Relaxed structures: MgNb2S4

Films of MgNb2S4 with (100) faces were cut to different thicknesses. Each has the bulk's composition, and bare surfaces. Indices refer to the conventional cell of the ordered crystal (Pnnm). The in-plane lattice was held at the bulk's, and all atoms relaxed.

The (100) surface of MgNb2S4 (Pnnm), 5.7 Å film, relaxed in r2SCAN:
14
Lattice="12.8963 0 0 0 3.3862 0 0 0 17.8857" pbc="T T F"
Nb 9.627 0 6.403
S 11.322 1.693 6.947
S 7.992 1.693 7.039
S 1.737 1.693 7.808
S 4.689 1.693 7.89
Mg 0.083 0 8.501
Nb 9.687 1.693 8.886
Nb 3.239 0 9
Mg 6.531 1.693 9.385
S 11.137 0 9.996
S 8.186 0 10.078
S 1.544 0 10.847
S 4.874 0 10.939
Nb 3.179 1.693 11.483

The (100) surface of MgNb2S4 (Pnnm), 5.7 Å film, relaxed in PBEsol:
14
Lattice="12.8623 0 0 0 3.3465 0 0 0 17.8857" pbc="T T F"
Nb 9.605 0 6.449
S 11.288 1.673 7.013
S 7.972 1.673 7.094
S 1.754 1.673 7.771
S 4.668 1.673 7.842
Mg 0.074 0 8.525
Nb 9.659 1.673 8.932
Nb 3.227 0 8.954
Mg 6.505 1.673 9.361
S 11.099 0 10.044
S 8.185 0 10.115
S 1.541 0 10.792
S 4.857 0 10.873
Nb 3.173 1.673 11.437

The (100) surface of MgNb2S4 (Pnnm), 8.6 Å film, relaxed in r2SCAN:
21
Lattice="12.8963 0 0 0 3.3862 0 0 0 20.7549" pbc="T T F"
S 1.591 1.693 6.524
S 4.711 1.693 6.564
Nb 3.284 0 7.515
Mg 0.185 0 7.663
Nb 9.522 0 7.698
S 11.246 1.693 8.204
S 7.879 1.693 8.31
S 4.805 0 9.466
S 1.745 0 9.554
Nb 9.63 1.693 10.186
Mg 6.448 1.693 10.377
Nb 3.267 1.693 10.569
S 11.151 0 11.201
S 8.092 0 11.289
S 5.017 1.693 12.444
S 1.65 1.693 12.551
Nb 3.374 0 13.057
Mg 12.711 0 13.092
Nb 9.613 0 13.24
S 8.185 1.693 14.19
S 11.305 1.693 14.231

The (100) surface of MgNb2S4 (Pnnm), 8.6 Å film, relaxed in PBEsol:
21
Lattice="12.8623 0 0 0 3.3465 0 0 0 20.7549" pbc="T T F"
S 1.608 1.673 6.568
S 4.696 1.673 6.628
Nb 3.26 0 7.57
Mg 0.178 0 7.71
Nb 9.485 0 7.695
S 11.193 1.673 8.225
S 7.842 1.673 8.308
S 4.782 0 9.482
S 1.742 0 9.599
Nb 9.59 1.673 10.169
Mg 6.431 1.673 10.377
Nb 3.272 1.673 10.586
S 11.12 0 11.156
S 8.08 0 11.273
S 5.02 1.673 12.447
S 1.669 1.673 12.53
Mg 12.685 0 13.045
Nb 3.377 0 13.059
Nb 9.602 0 13.184
S 8.166 1.673 14.127
S 11.254 1.673 14.187

The (100) surface of MgNb2S4 (Pnnm), 11.5 Å film, relaxed in r2SCAN:
28
Lattice="12.8963 0 0 0 3.3862 0 0 0 23.624" pbc="T T F"
S 1.62 1.693 6.439
S 4.754 1.693 6.529
Mg 0.199 0 7.547
Nb 3.315 0 7.474
Nb 9.529 0 7.701
S 11.246 1.693 8.207
S 7.917 1.693 8.382
S 1.733 0 9.444
S 4.832 0 9.433
Nb 9.671 1.693 10.246
Nb 3.243 1.693 10.412
Mg 6.416 1.693 10.444
S 11.238 0 11.215
S 8.113 0 11.314
S 1.664 1.693 12.31
S 4.79 1.693 12.409
Nb 9.691 0 13.212
Mg 12.864 0 13.18
Nb 3.223 0 13.378
S 8.181 1.693 14.18
S 11.28 1.693 14.191
S 1.469 0 15.242
S 4.798 0 15.417
Nb 3.081 1.693 15.923
Mg 6.647 1.693 16.077
Nb 9.763 1.693 16.15
S 11.202 0 17.095
S 8.068 0 17.185

The (100) surface of MgNb2S4 (Pnnm), 11.5 Å film, relaxed in PBEsol:
28
Lattice="12.8623 0 0 0 3.3465 0 0 0 23.624" pbc="T T F"
S 1.648 1.673 6.489
S 4.744 1.673 6.602
Nb 3.298 0 7.535
Mg 0.19 0 7.592
Nb 9.502 0 7.743
S 11.206 1.673 8.261
S 7.882 1.673 8.407
S 1.727 0 9.49
S 4.814 0 9.456
Nb 9.638 1.673 10.253
Nb 3.245 1.673 10.433
Mg 6.401 1.673 10.47
S 11.207 0 11.204
S 8.104 0 11.322
S 1.673 1.673 12.302
S 4.776 1.673 12.42
Nb 9.676 0 13.191
Mg 12.832 0 13.154
Nb 3.207 0 13.371
S 8.158 1.673 14.134
S 11.245 1.673 14.168
S 1.451 0 15.217
S 4.775 0 15.363
Nb 3.071 1.673 15.881
Mg 6.621 1.673 16.032
Nb 9.729 1.673 16.089
S 11.175 0 17.022
S 8.079 0 17.136

The (100) surface of MgNb2S4 (Pnnm), 14.3 Å film, relaxed in r2SCAN:
35
Lattice="12.8963 0 0 0 3.3862 0 0 0 26.4932" pbc="T T F"
S 1.596 1.693 6.393
S 4.729 1.693 6.489
Nb 3.292 0 7.43
Mg 0.185 0 7.511
Nb 9.559 0 7.714
S 11.264 1.693 8.243
S 7.938 1.693 8.37
S 1.707 0 9.407
S 4.809 0 9.388
Nb 9.674 1.693 10.262
Nb 3.217 1.693 10.375
Mg 6.405 1.693 10.384
S 8.101 0 11.302
S 11.227 0 11.26
S 1.646 1.693 12.291
S 4.794 1.693 12.324
Mg 0 0 13.247
Nb 9.654 0 13.231
Nb 3.242 0 13.262
S 8.102 1.693 14.17
S 11.25 1.693 14.202
S 1.67 0 15.233
S 4.796 0 15.191
Mg 6.491 1.693 16.109
Nb 9.68 1.693 16.118
Nb 3.222 1.693 16.231
S 8.087 0 17.105
S 11.189 0 17.086
S 4.958 1.693 18.123
S 1.632 1.693 18.25
Nb 3.337 0 18.779
Mg 12.712 0 18.982
Nb 9.604 0 19.063
S 8.167 1.693 20.004
S 11.3 1.693 20.1

The (100) surface of MgNb2S4 (Pnnm), 14.3 Å film, relaxed in PBEsol:
35
Lattice="12.8623 0 0 0 3.3465 0 0 0 26.4932" pbc="T T F"
S 1.625 1.673 6.448
S 4.72 1.673 6.568
Nb 3.275 0 7.499
Mg 0.179 0 7.561
Nb 9.551 0 7.769
S 11.237 1.673 8.328
S 7.923 1.673 8.412
S 4.793 0 9.419
S 1.703 0 9.459
Nb 9.646 1.673 10.296
Nb 3.22 1.673 10.405
Mg 6.394 1.673 10.415
S 8.091 0 11.33
S 11.197 0 11.278
S 1.653 1.673 12.289
S 4.785 1.673 12.343
Mg 0 0 13.247
Nb 9.634 0 13.233
Nb 3.229 0 13.26
S 8.078 1.673 14.15
S 11.209 1.673 14.204
S 1.665 0 15.215
S 4.772 0 15.163
Mg 6.468 1.673 16.078
Nb 9.643 1.673 16.089
Nb 3.216 1.673 16.197
S 11.16 0 17.035
S 8.07 0 17.074
S 4.939 1.673 18.081
S 1.625 1.673 18.165
Nb 3.311 0 18.724
Mg 12.684 0 18.932
Nb 9.587 0 18.994
S 8.143 1.673 19.925
S 11.238 1.673 20.045
